Relaxed structures from a DFT study of Cl at the Σ5 (001) twist grain boundary in bcc Mo

They can include metastable forms and reference structures, such as a clean host or a free molecule. Learned potentials proposed many of the starting structures, and made any amorphous part.

A slab (1 Cl and 164 Mo atoms), relaxed in r2SCAN with the first 32 atoms held:
165
Lattice="9.9636 0 0 0 9.9636 0 0 0 38.3" pbc="T T F"
Mo 6.091 0.108 15.738
Mo 8.925 0.887 15.743
Mo 5.013 2.987 15.703
Mo 1.109 5.09 15.738
Mo 3.943 5.869 15.743
Mo 0.031 7.969 15.703
Mo 1.841 2.189 15.95
Mo 8.189 3.787 15.952
Mo 6.823 7.171 15.95
Mo 3.207 8.769 15.952
Mo 3.747 1.057 17.239
Mo 6.282 4.921 17.241
Mo 8.729 6.039 17.239
Mo 1.3 9.903 17.241
Mo 6.525 2.136 17.725
Mo 3.495 3.86 17.706
Mo 1.543 7.118 17.725
Mo 8.477 8.842 17.706
Mo 9.441 1.721 18.032
Mo 0.591 4.265 18.031
Mo 4.458 6.703 18.032
Mo 5.572 9.247 18.031
Mo 1.653 2.368 19.405
Mo 8.374 3.621 19.4
Mo 6.635 7.35 19.405
Mo 3.392 8.603 19.4
Mo 7.506 0.505 19.589
Mo 4.61 1.551 19.585
Mo 5.417 4.436 19.588
Mo 2.524 5.487 19.589
Mo 9.592 6.533 19.585
Mo 0.435 9.418 19.588
Cl 4.141 0.954 4.761
Mo 8.811 1.061 6.52
Mo 2.259 1.87 6.49
Mo 4.773 2.985 6.46
Mo 8.246 3.912 6.503
Mo 0.844 5.133 6.497
Mo 4.222 5.777 6.495
Mo 6.828 7.047 6.517
Mo 0.298 7.879 6.484
Mo 2.849 9.137 6.464
Mo 6 9.962 6.527
Mo 1.018 0.008 7.939
Mo 6.998 1.986 7.925
Mo 0.054 2.97 7.928
Mo 3.022 3.976 7.945
Mo 6.037 4.968 7.929
Mo 8.989 5.985 7.927
Mo 2.057 6.964 7.929
Mo 5.012 7.972 7.918
Mo 7.998 8.966 7.901
Mo 4.017 0.989 8.045
Mo 8.995 0.983 9.543
Mo 5.023 2.996 9.542
Mo 8.011 3.983 9.549
Mo 1.028 4.985 9.532
Mo 4.031 5.966 9.534
Mo 0.032 7.97 9.516
Mo 2.009 1.996 9.566
Mo 7.014 6.98 9.554
Mo 3.014 8.948 9.555
Mo 6.022 9.956 9.558
Mo 4.013 0.995 11.122
Mo 7.011 1.994 11.095
Mo 0.034 2.986 11.09
Mo 3.025 3.982 11.099
Mo 6.022 4.981 11.1
Mo 8.996 5.976 11.098
Mo 2.026 6.971 11.091
Mo 5.015 7.964 11.091
Mo 8.01 8.96 11.088
Mo 1.032 9.956 11.108
Mo 6.014 0.006 12.678
Mo 9 0.986 12.676
Mo 2.017 1.993 12.726
Mo 5.015 2.989 12.666
Mo 8.018 3.98 12.72
Mo 1.027 4.992 12.671
Mo 4.024 5.964 12.672
Mo 6.996 6.976 12.72
Mo 0.034 7.967 12.658
Mo 3.033 8.959 12.721
Mo 7.006 2.013 14.228
Mo 0.033 2.987 14.22
Mo 3.026 3.966 14.228
Mo 2.023 6.992 14.227
Mo 5.015 7.971 14.219
Mo 8.008 8.945 14.227
Mo 1.072 0.004 14.259
Mo 3.975 0.987 14.264
Mo 6.053 4.991 14.259
Mo 8.962 5.968 14.256
Mo 2.522 0.504 21.052
Mo 9.501 1.536 21.055
Mo 6.526 2.493 21.066
Mo 3.499 3.496 21.064
Mo 0.528 4.455 21.054
Mo 7.504 5.486 21.051
Mo 4.519 6.518 21.054
Mo 1.544 7.475 21.066
Mo 8.481 8.478 21.064
Mo 5.51 9.437 21.055
Mo 1.528 2.488 22.621
Mo 8.499 3.502 22.622
Mo 6.51 7.469 22.621
Mo 3.517 8.484 22.622
Mo 7.503 0.504 22.658
Mo 4.517 1.502 22.658
Mo 5.509 4.49 22.658
Mo 2.521 5.486 22.658
Mo 9.499 6.483 22.658
Mo 0.527 9.472 22.658
Mo 2.52 0.502 24.197
Mo 9.496 1.506 24.197
Mo 6.511 2.497 24.196
Mo 3.517 3.491 24.203
Mo 0.53 4.489 24.196
Mo 7.502 5.484 24.197
Mo 4.514 6.488 24.197
Mo 1.529 7.479 24.196
Mo 8.499 8.473 24.203
Mo 5.512 9.471 24.196
Mo 7.501 0.507 25.804
Mo 4.521 1.502 25.803
Mo 1.527 2.497 25.782
Mo 8.496 3.492 25.796
Mo 5.511 4.488 25.802
Mo 2.519 5.489 25.804
Mo 9.503 6.484 25.803
Mo 6.509 7.478 25.782
Mo 3.515 8.473 25.796
Mo 0.529 9.47 25.802
Mo 2.521 0.494 27.345
Mo 9.486 1.502 27.342
Mo 6.508 2.497 27.317
Mo 3.528 3.492 27.345
Mo 0.529 4.5 27.341
Mo 7.503 5.476 27.345
Mo 4.504 6.483 27.342
Mo 1.526 7.479 27.317
Mo 8.51 8.474 27.345
Mo 5.511 9.482 27.341
Mo 1.525 2.496 28.9
Mo 6.507 7.478 28.9
Mo 7.483 0.514 28.982
Mo 4.524 1.521 28.984
Mo 8.491 3.475 28.983
Mo 5.53 4.481 28.982
Mo 2.501 5.495 28.982
Mo 9.506 6.503 28.984
Mo 3.51 8.456 28.983
Mo 0.548 9.463 28.982
Mo 6.508 2.499 30.324
Mo 1.526 7.481 30.324
Mo 2.534 0.635 30.422
Mo 9.626 1.487 30.421
Mo 3.388 3.508 30.424
Mo 0.514 4.361 30.42
Mo 7.516 5.616 30.422
Mo 4.644 6.469 30.421
Mo 8.37 8.49 30.424
Mo 5.495 9.343 30.42
Mo 1.525 2.5 31.806
Mo 6.507 7.482 31.806

A slab (1 Cl and 164 Mo atoms), relaxed in r2SCAN with the first 32 atoms held:
165
Lattice="9.9636 0 0 0 9.9636 0 0 0 38.3" pbc="T T F"
Mo 6.091 0.108 15.738
Mo 8.925 0.887 15.743
Mo 5.013 2.987 15.703
Mo 1.109 5.09 15.738
Mo 3.943 5.869 15.743
Mo 0.031 7.969 15.703
Mo 1.841 2.189 15.95
Mo 8.189 3.787 15.952
Mo 6.823 7.171 15.95
Mo 3.207 8.769 15.952
Mo 3.747 1.057 17.239
Mo 6.282 4.921 17.241
Mo 8.729 6.039 17.239
Mo 1.3 9.903 17.241
Mo 6.525 2.136 17.725
Mo 3.495 3.86 17.706
Mo 1.543 7.118 17.725
Mo 8.477 8.842 17.706
Mo 9.441 1.721 18.032
Mo 0.591 4.265 18.031
Mo 4.458 6.703 18.032
Mo 5.572 9.247 18.031
Mo 1.653 2.368 19.405
Mo 8.374 3.621 19.4
Mo 6.635 7.35 19.405
Mo 3.392 8.603 19.4
Mo 7.506 0.505 19.589
Mo 4.61 1.551 19.585
Mo 5.417 4.436 19.588
Mo 2.524 5.487 19.589
Mo 9.592 6.533 19.585
Mo 0.435 9.418 19.588
Cl 0.544 1.492 4.329
Mo 9.172 1.218 6.428
Mo 1.871 1.771 6.432
Mo 5.134 3.215 6.498
Mo 7.88 3.797 6.509
Mo 1.142 5.218 6.504
Mo 3.903 5.75 6.502
Mo 7.133 7.193 6.506
Mo 9.879 7.734 6.505
Mo 3.161 9.153 6.507
Mo 5.898 9.737 6.498
Mo 4.029 0.998 7.933
Mo 7.006 1.987 7.929
Mo 0.036 2.986 7.946
Mo 3.011 3.95 7.934
Mo 6.021 4.995 7.947
Mo 2.038 6.989 7.945
Mo 5.012 7.958 7.942
Mo 8.021 8.999 7.936
Mo 1.033 0.004 7.951
Mo 8.995 5.959 7.952
Mo 6.017 0.004 9.535
Mo 9.001 0.995 9.537
Mo 2.033 1.989 9.549
Mo 5.015 2.987 9.531
Mo 1.032 4.986 9.536
Mo 4.02 5.973 9.541
Mo 0.034 7.968 9.532
Mo 7.999 3.977 9.555
Mo 7.01 6.976 9.554
Mo 3.033 8.973 9.554
Mo 4.017 0.996 11.108
Mo 7.006 1.995 11.097
Mo 0.037 2.988 11.097
Mo 3.027 3.981 11.096
Mo 6.018 4.982 11.11
Mo 8.998 5.976 11.111
Mo 2.027 6.977 11.097
Mo 5.016 7.97 11.098
Mo 8.007 8.964 11.098
Mo 1.035 9.962 11.108
Mo 6.01 0.007 12.673
Mo 9.004 0.987 12.674
Mo 2.017 1.994 12.72
Mo 5.018 2.991 12.663
Mo 8.015 3.978 12.722
Mo 1.03 4.991 12.673
Mo 4.021 5.966 12.674
Mo 7 6.98 12.722
Mo 0.033 7.968 12.664
Mo 3.034 8.964 12.721
Mo 7.006 2.012 14.23
Mo 0.035 2.988 14.223
Mo 3.026 3.965 14.23
Mo 2.024 6.994 14.23
Mo 5.016 7.97 14.223
Mo 8.008 8.946 14.231
Mo 1.073 0.01 14.26
Mo 3.978 0.984 14.259
Mo 6.053 4.988 14.261
Mo 8.96 5.968 14.261
Mo 2.522 0.504 21.051
Mo 9.5 1.536 21.055
Mo 6.526 2.494 21.066
Mo 3.499 3.496 21.064
Mo 0.528 4.455 21.054
Mo 7.504 5.486 21.051
Mo 4.519 6.518 21.054
Mo 1.544 7.475 21.066
Mo 8.481 8.477 21.064
Mo 5.51 9.437 21.055
Mo 1.527 2.487 22.621
Mo 8.499 3.502 22.622
Mo 6.509 7.469 22.621
Mo 3.517 8.484 22.622
Mo 7.502 0.504 22.658
Mo 4.516 1.501 22.658
Mo 5.508 4.49 22.658
Mo 2.521 5.486 22.658
Mo 9.498 6.483 22.658
Mo 0.526 9.472 22.658
Mo 2.52 0.502 24.197
Mo 9.495 1.506 24.197
Mo 6.51 2.498 24.196
Mo 3.517 3.491 24.203
Mo 0.53 4.489 24.196
Mo 7.502 5.484 24.197
Mo 4.513 6.488 24.196
Mo 1.528 7.479 24.196
Mo 8.498 8.473 24.203
Mo 5.512 9.471 24.196
Mo 7.5 0.507 25.804
Mo 4.52 1.502 25.802
Mo 1.526 2.497 25.782
Mo 8.496 3.492 25.795
Mo 5.51 4.488 25.802
Mo 2.518 5.489 25.804
Mo 9.502 6.484 25.803
Mo 6.508 7.478 25.782
Mo 3.514 8.473 25.795
Mo 0.528 9.47 25.802
Mo 2.52 0.494 27.344
Mo 9.485 1.502 27.342
Mo 6.507 2.497 27.317
Mo 3.527 3.493 27.344
Mo 0.528 4.501 27.341
Mo 7.502 5.476 27.344
Mo 4.503 6.484 27.342
Mo 1.525 7.479 27.317
Mo 8.509 8.474 27.345
Mo 5.51 9.482 27.341
Mo 1.524 2.496 28.899
Mo 6.506 7.478 28.899
Mo 7.482 0.514 28.982
Mo 4.523 1.521 28.983
Mo 8.49 3.475 28.983
Mo 5.529 4.481 28.982
Mo 2.5 5.496 28.982
Mo 9.505 6.503 28.984
Mo 3.509 8.457 28.982
Mo 0.547 9.463 28.982
Mo 6.507 2.499 30.324
Mo 1.525 7.481 30.324
Mo 2.533 0.635 30.422
Mo 9.624 1.487 30.421
Mo 3.387 3.508 30.423
Mo 0.512 4.361 30.419
Mo 7.515 5.616 30.422
Mo 4.643 6.469 30.421
Mo 8.368 8.49 30.423
Mo 5.494 9.343 30.419
Mo 1.524 2.5 31.805
Mo 6.506 7.481 31.805

A slab (1 Cl and 164 Mo atoms), relaxed in r2SCAN with the first 32 atoms held:
165
Lattice="9.9636 0 0 0 9.9636 0 0 0 38.3" pbc="T T F"
Mo 6.091 0.108 15.738
Mo 8.925 0.887 15.743
Mo 5.013 2.987 15.703
Mo 1.109 5.09 15.738
Mo 3.943 5.869 15.743
Mo 0.031 7.969 15.703
Mo 1.841 2.189 15.95
Mo 8.189 3.787 15.952
Mo 6.823 7.171 15.95
Mo 3.207 8.769 15.952
Mo 3.747 1.057 17.239
Mo 6.282 4.921 17.241
Mo 8.729 6.039 17.239
Mo 1.3 9.903 17.241
Mo 6.525 2.136 17.725
Mo 3.495 3.86 17.706
Mo 1.543 7.118 17.725
Mo 8.477 8.842 17.706
Mo 9.441 1.721 18.032
Mo 0.591 4.265 18.031
Mo 4.458 6.703 18.032
Mo 5.572 9.247 18.031
Mo 1.653 2.368 19.405
Mo 8.374 3.621 19.4
Mo 6.635 7.35 19.405
Mo 3.392 8.603 19.4
Mo 7.506 0.505 19.589
Mo 4.61 1.551 19.585
Mo 5.417 4.436 19.588
Mo 2.524 5.487 19.589
Mo 9.592 6.533 19.585
Mo 0.435 9.418 19.588
Mo 8.781 1.109 6.5
Mo 2.247 1.884 6.504
Mo 4.794 3.099 6.502
Mo 8.228 3.88 6.504
Mo 0.807 5.09 6.501
Mo 4.244 5.867 6.501
Mo 6.787 7.078 6.504
Mo 0.258 7.858 6.502
Mo 2.805 9.074 6.504
Mo 6.235 9.849 6.5
Mo 1.018 0.007 7.944
Mo 4.033 0.987 7.944
Mo 6.994 1.999 7.941
Mo 0.049 2.979 7.94
Mo 3.01 3.99 7.943
Mo 6.026 4.974 7.946
Mo 8.989 5.984 7.946
Mo 2.042 6.968 7.943
Mo 5.003 7.979 7.94
Mo 8.021 8.959 7.941
Mo 6.015 0.001 9.538
Mo 9 0.994 9.538
Mo 5.013 2.988 9.534
Mo 8.008 3.982 9.549
Mo 1.027 4.985 9.538
Mo 4.024 5.973 9.538
Mo 7.007 6.976 9.549
Mo 0.039 7.97 9.534
Mo 3.022 8.967 9.55
Mo 2.03 1.991 9.55
Mo 4.016 0.996 11.111
Mo 7.006 1.994 11.098
Mo 0.035 2.988 11.098
Mo 3.025 3.982 11.099
Mo 6.018 4.979 11.109
Mo 8.996 5.978 11.109
Mo 2.026 6.976 11.099
Mo 5.016 7.97 11.098
Mo 8.008 8.964 11.098
Mo 1.035 9.962 11.11
Mo 6.013 0.007 12.674
Mo 9.001 0.988 12.675
Mo 2.018 1.996 12.721
Mo 5.015 2.99 12.665
Mo 8.017 3.98 12.721
Mo 1.027 4.992 12.673
Mo 4.024 5.967 12.674
Mo 6.997 6.978 12.721
Mo 0.035 7.969 12.665
Mo 3.032 8.962 12.721
Mo 7.007 2.013 14.229
Mo 0.034 2.987 14.222
Mo 3.026 3.965 14.23
Mo 2.024 6.994 14.23
Mo 5.016 7.972 14.222
Mo 8.007 8.946 14.229
Mo 1.073 0.006 14.261
Mo 3.977 0.988 14.26
Mo 6.052 4.99 14.26
Mo 8.962 5.968 14.259
Mo 2.524 0.505 21.051
Mo 9.502 1.539 21.055
Mo 6.527 2.495 21.066
Mo 3.501 3.498 21.064
Mo 0.529 4.457 21.054
Mo 7.505 5.488 21.052
Mo 4.519 6.52 21.053
Mo 1.545 7.477 21.067
Mo 8.483 8.48 21.064
Mo 5.511 9.438 21.056
Mo 1.529 2.491 22.621
Mo 8.5 3.506 22.622
Mo 6.511 7.473 22.622
Mo 3.519 8.489 22.622
Mo 7.504 0.508 22.659
Mo 4.519 1.506 22.659
Mo 5.511 4.494 22.658
Mo 2.523 5.49 22.657
Mo 9.5 6.487 22.658
Mo 0.529 9.474 22.658
Mo 2.524 0.509 24.196
Mo 9.497 1.512 24.197
Mo 6.513 2.504 24.2
Mo 3.521 3.497 24.202
Mo 0.531 4.495 24.194
Mo 7.506 5.491 24.201
Mo 4.517 6.493 24.194
Mo 1.531 7.485 24.196
Mo 8.502 8.48 24.205
Mo 5.516 9.477 24.2
Mo 7.504 0.513 25.806
Mo 4.525 1.511 25.804
Mo 1.529 2.5 25.779
Mo 8.498 3.498 25.793
Mo 5.514 4.497 25.802
Mo 2.522 5.496 25.802
Mo 9.505 6.492 25.803
Mo 6.512 7.487 25.783
Mo 3.519 8.482 25.796
Mo 0.531 9.474 25.805
Mo 2.526 0.502 27.341
Mo 9.488 1.501 27.341
Mo 6.511 2.5 27.331
Mo 3.53 3.496 27.339
Mo 0.54 4.513 27.331
Mo 4.504 6.497 27.329
Mo 1.531 7.49 27.318
Mo 8.513 8.478 27.348
Mo 7.508 5.492 27.358
Mo 5.519 9.494 27.35
Mo 1.532 2.502 28.895
Mo 6.504 7.485 28.898
Mo 7.488 0.516 28.992
Mo 4.523 1.537 28.992
Mo 8.515 3.482 28.953
Mo 5.531 4.505 28.964
Mo 2.499 5.496 28.975
Mo 9.496 6.504 28.996
Mo 3.524 8.471 28.984
Mo 0.546 9.478 28.987
Mo 1.526 7.471 30.321
Mo 2.526 0.638 30.42
Mo 9.607 1.494 30.42
Mo 6.564 2.633 30.4
Mo 3.4 3.496 30.41
Mo 0.545 4.397 30.41
Mo 4.615 6.527 30.401
Mo 8.36 8.454 30.424
Mo 5.521 9.403 30.418
Mo 7.508 5.547 30.5
Mo 1.52 2.512 31.789
Mo 6.478 7.497 31.794
Cl 7.107 3.912 32.443

A slab (1 Cl and 163 Mo atoms), relaxed in r2SCAN with the first 32 atoms held:
164
Lattice="9.9636 0 0 0 9.9636 0 0 0 38.3" pbc="T T F"
Mo 6.091 0.108 15.738
Mo 8.925 0.887 15.743
Mo 5.013 2.987 15.703
Mo 1.109 5.09 15.738
Mo 3.943 5.869 15.743
Mo 0.031 7.969 15.703
Mo 1.841 2.189 15.95
Mo 8.189 3.787 15.952
Mo 6.823 7.171 15.95
Mo 3.207 8.769 15.952
Mo 3.747 1.057 17.239
Mo 6.282 4.921 17.241
Mo 8.729 6.039 17.239
Mo 1.3 9.903 17.241
Mo 6.525 2.136 17.725
Mo 3.495 3.86 17.706
Mo 1.543 7.118 17.725
Mo 8.477 8.842 17.706
Mo 9.441 1.721 18.032
Mo 0.591 4.265 18.031
Mo 4.458 6.703 18.032
Mo 5.572 9.247 18.031
Mo 1.653 2.368 19.405
Mo 8.374 3.621 19.4
Mo 6.635 7.35 19.405
Mo 3.392 8.603 19.4
Mo 7.506 0.505 19.589
Mo 4.61 1.551 19.585
Mo 5.417 4.436 19.588
Mo 2.524 5.487 19.589
Mo 9.592 6.533 19.585
Mo 0.435 9.418 19.588
Cl 5.582 1.57 4.525
Mo 5.019 3.13 6.436
Mo 5.963 0.122 6.511
Mo 1.148 5.186 6.522
Mo 4.077 5.686 6.498
Mo 9.882 7.807 6.541
Mo 9.11 0.963 6.564
Mo 2.042 1.965 6.588
Mo 7.995 3.916 6.553
Mo 6.885 7.117 6.553
Mo 1.02 0.022 7.921
Mo 7.032 1.994 7.95
Mo 0.039 2.984 7.907
Mo 6.048 4.974 7.945
Mo 8.974 5.946 7.923
Mo 5.027 7.986 7.933
Mo 7.99 8.981 7.911
Mo 4.015 0.993 7.96
Mo 3.004 3.952 7.956
Mo 1.998 6.962 7.957
Mo 5.012 2.975 9.522
Mo 1.025 4.994 9.54
Mo 4.026 5.969 9.526
Mo 0.032 7.966 9.54
Mo 3.022 8.958 9.52
Mo 6.015 0.002 9.553
Mo 9.02 0.981 9.55
Mo 2.009 1.988 9.582
Mo 8.013 3.984 9.595
Mo 6.995 6.992 9.553
Mo 4.007 0.989 11.106
Mo 7.001 1.999 11.1
Mo 0.033 2.979 11.097
Mo 3.025 3.981 11.102
Mo 6.019 4.995 11.11
Mo 9 5.975 11.104
Mo 2.029 6.978 11.101
Mo 5.003 7.976 11.093
Mo 8.004 8.963 11.094
Mo 1.046 9.95 11.106
Mo 6.011 0.007 12.678
Mo 9.003 0.989 12.675
Mo 2.017 1.996 12.728
Mo 5.018 2.988 12.656
Mo 8.014 3.982 12.733
Mo 1.026 4.994 12.668
Mo 4.02 5.967 12.669
Mo 6.996 6.978 12.715
Mo 0.033 7.969 12.666
Mo 3.032 8.963 12.714
Mo 7.006 2.012 14.231
Mo 0.034 2.99 14.223
Mo 3.025 3.965 14.23
Mo 2.023 6.992 14.226
Mo 5.014 7.969 14.217
Mo 8.007 8.947 14.228
Mo 1.071 0.006 14.257
Mo 3.978 0.989 14.255
Mo 6.051 4.989 14.26
Mo 8.959 5.972 14.259
Mo 2.522 0.504 21.051
Mo 9.5 1.536 21.054
Mo 6.526 2.494 21.066
Mo 3.499 3.496 21.064
Mo 0.528 4.455 21.054
Mo 7.504 5.486 21.051
Mo 4.519 6.519 21.054
Mo 1.544 7.476 21.066
Mo 8.481 8.478 21.064
Mo 5.51 9.437 21.055
Mo 1.528 2.488 22.621
Mo 8.499 3.503 22.622
Mo 6.51 7.47 22.621
Mo 3.517 8.485 22.622
Mo 7.503 0.505 22.658
Mo 4.517 1.502 22.659
Mo 5.509 4.49 22.658
Mo 2.521 5.487 22.658
Mo 9.499 6.484 22.658
Mo 0.527 9.472 22.658
Mo 2.521 0.503 24.197
Mo 9.496 1.506 24.197
Mo 6.511 2.498 24.196
Mo 3.517 3.491 24.203
Mo 0.531 4.49 24.196
Mo 7.502 5.485 24.197
Mo 4.514 6.488 24.197
Mo 1.529 7.48 24.196
Mo 8.499 8.473 24.203
Mo 5.513 9.472 24.196
Mo 7.501 0.508 25.804
Mo 4.522 1.503 25.803
Mo 1.528 2.497 25.782
Mo 8.497 3.492 25.795
Mo 5.511 4.489 25.802
Mo 2.52 5.49 25.804
Mo 9.503 6.485 25.803
Mo 6.51 7.479 25.782
Mo 3.515 8.474 25.796
Mo 0.529 9.47 25.802
Mo 2.521 0.495 27.344
Mo 9.487 1.502 27.342
Mo 6.508 2.498 27.317
Mo 3.529 3.493 27.345
Mo 0.53 4.501 27.341
Mo 7.503 5.477 27.344
Mo 4.505 6.484 27.342
Mo 1.527 7.479 27.317
Mo 8.511 8.475 27.345
Mo 5.511 9.483 27.341
Mo 1.526 2.497 28.899
Mo 6.508 7.478 28.899
Mo 7.484 0.514 28.982
Mo 4.524 1.522 28.984
Mo 8.492 3.476 28.983
Mo 5.531 4.482 28.982
Mo 2.502 5.496 28.982
Mo 9.506 6.504 28.984
Mo 3.51 8.457 28.983
Mo 0.549 9.463 28.982
Mo 6.509 2.5 30.324
Mo 1.527 7.482 30.324
Mo 2.535 0.636 30.422
Mo 9.626 1.488 30.421
Mo 3.388 3.509 30.424
Mo 0.515 4.362 30.42
Mo 7.517 5.618 30.422
Mo 4.644 6.47 30.421
Mo 8.37 8.491 30.424
Mo 5.497 9.343 30.42
Mo 1.525 2.5 31.806
Mo 6.507 7.482 31.806

A slab (164 Mo atoms), relaxed in r2SCAN with the first 32 atoms held:
164
Lattice="9.9636 0 0 0 9.9636 0 0 0 38.3" pbc="T T F"
Mo 6.091 0.108 15.738
Mo 8.925 0.887 15.743
Mo 5.013 2.987 15.703
Mo 1.109 5.09 15.738
Mo 3.943 5.869 15.743
Mo 0.031 7.969 15.703
Mo 1.841 2.189 15.95
Mo 8.189 3.787 15.952
Mo 6.823 7.171 15.95
Mo 3.207 8.769 15.952
Mo 3.747 1.057 17.239
Mo 6.282 4.921 17.241
Mo 8.729 6.039 17.239
Mo 1.3 9.903 17.241
Mo 6.525 2.136 17.725
Mo 3.495 3.86 17.706
Mo 1.543 7.118 17.725
Mo 8.477 8.842 17.706
Mo 9.441 1.721 18.032
Mo 0.591 4.265 18.031
Mo 4.458 6.703 18.032
Mo 5.572 9.247 18.031
Mo 1.653 2.368 19.405
Mo 8.374 3.621 19.4
Mo 6.635 7.35 19.405
Mo 3.392 8.603 19.4
Mo 7.506 0.505 19.589
Mo 4.61 1.551 19.585
Mo 5.417 4.436 19.588
Mo 2.524 5.487 19.589
Mo 9.592 6.533 19.585
Mo 0.435 9.418 19.588
Mo 9.12 1.214 6.5
Mo 1.917 1.776 6.504
Mo 5.13 3.209 6.501
Mo 7.9 3.77 6.505
Mo 1.133 5.206 6.499
Mo 3.917 5.754 6.5
Mo 7.111 7.191 6.504
Mo 9.881 7.751 6.5
Mo 3.133 9.184 6.504
Mo 5.893 9.745 6.5
Mo 4.026 1.008 7.946
Mo 7.002 1.979 7.94
Mo 0.041 3.003 7.94
Mo 3.016 3.97 7.94
Mo 6.018 4.998 7.946
Mo 8.994 5.962 7.945
Mo 2.033 6.99 7.939
Mo 5.008 7.957 7.941
Mo 8.011 8.981 7.94
Mo 1.022 9.952 7.945
Mo 6.009 0.001 9.537
Mo 9.003 0.996 9.537
Mo 2.025 1.99 9.55
Mo 5.019 2.992 9.533
Mo 8.004 3.981 9.55
Mo 1.031 4.988 9.536
Mo 4.018 5.972 9.537
Mo 7.009 6.979 9.549
Mo 0.03 7.968 9.533
Mo 3.023 8.97 9.549
Mo 4.015 0.998 11.111
Mo 7.005 1.995 11.099
Mo 0.034 2.989 11.099
Mo 3.023 3.982 11.097
Mo 6.016 4.983 11.111
Mo 8.996 5.977 11.111
Mo 2.025 6.978 11.097
Mo 5.015 7.971 11.099
Mo 8.007 8.965 11.099
Mo 1.034 9.962 11.11
Mo 6.009 0.008 12.674
Mo 9.003 0.988 12.675
Mo 2.016 1.995 12.72
Mo 5.017 2.991 12.664
Mo 8.014 3.979 12.722
Mo 1.029 4.992 12.673
Mo 4.02 5.968 12.674
Mo 6.998 6.98 12.722
Mo 0.032 7.968 12.664
Mo 3.033 8.964 12.72
Mo 7.006 2.013 14.231
Mo 0.034 2.989 14.223
Mo 3.026 3.966 14.229
Mo 2.023 6.994 14.23
Mo 5.015 7.97 14.223
Mo 8.007 8.947 14.23
Mo 1.072 0.01 14.26
Mo 3.977 0.985 14.259
Mo 6.052 4.989 14.262
Mo 8.96 5.969 14.261
Mo 2.522 0.504 21.051
Mo 9.501 1.536 21.055
Mo 6.526 2.494 21.066
Mo 3.499 3.496 21.064
Mo 0.528 4.455 21.054
Mo 7.504 5.486 21.051
Mo 4.519 6.518 21.054
Mo 1.545 7.476 21.066
Mo 8.481 8.478 21.064
Mo 5.51 9.437 21.055
Mo 1.528 2.488 22.621
Mo 8.499 3.503 22.622
Mo 6.51 7.47 22.621
Mo 3.518 8.485 22.622
Mo 7.503 0.505 22.658
Mo 4.517 1.502 22.658
Mo 5.509 4.49 22.658
Mo 2.521 5.487 22.658
Mo 9.499 6.484 22.659
Mo 0.527 9.472 22.658
Mo 2.521 0.503 24.197
Mo 9.496 1.506 24.197
Mo 6.511 2.498 24.196
Mo 3.518 3.491 24.203
Mo 0.531 4.49 24.196
Mo 7.503 5.485 24.197
Mo 4.515 6.488 24.197
Mo 1.529 7.48 24.196
Mo 8.499 8.473 24.203
Mo 5.513 9.472 24.196
Mo 7.502 0.508 25.804
Mo 4.522 1.503 25.803
Mo 1.528 2.497 25.782
Mo 8.497 3.492 25.796
Mo 5.511 4.489 25.803
Mo 2.52 5.49 25.804
Mo 9.504 6.485 25.803
Mo 6.51 7.479 25.782
Mo 3.515 8.474 25.796
Mo 0.529 9.47 25.803
Mo 2.521 0.495 27.345
Mo 9.487 1.502 27.342
Mo 6.509 2.498 27.317
Mo 3.529 3.493 27.345
Mo 0.53 4.501 27.341
Mo 7.503 5.477 27.344
Mo 4.505 6.484 27.342
Mo 1.527 7.479 27.317
Mo 8.511 8.475 27.345
Mo 5.511 9.483 27.341
Mo 1.526 2.497 28.9
Mo 6.508 7.478 28.9
Mo 7.484 0.514 28.982
Mo 4.525 1.522 28.984
Mo 8.492 3.475 28.983
Mo 5.531 4.481 28.982
Mo 2.502 5.496 28.982
Mo 9.507 6.504 28.984
Mo 3.51 8.457 28.983
Mo 0.549 9.463 28.982
Mo 6.509 2.5 30.324
Mo 1.527 7.482 30.324
Mo 2.535 0.635 30.422
Mo 9.626 1.488 30.421
Mo 3.389 3.509 30.424
Mo 0.514 4.362 30.42
Mo 7.517 5.617 30.422
Mo 4.644 6.47 30.421
Mo 8.37 8.491 30.424
Mo 5.496 9.344 30.42
Mo 1.526 2.5 31.805
Mo 6.507 7.482 31.805
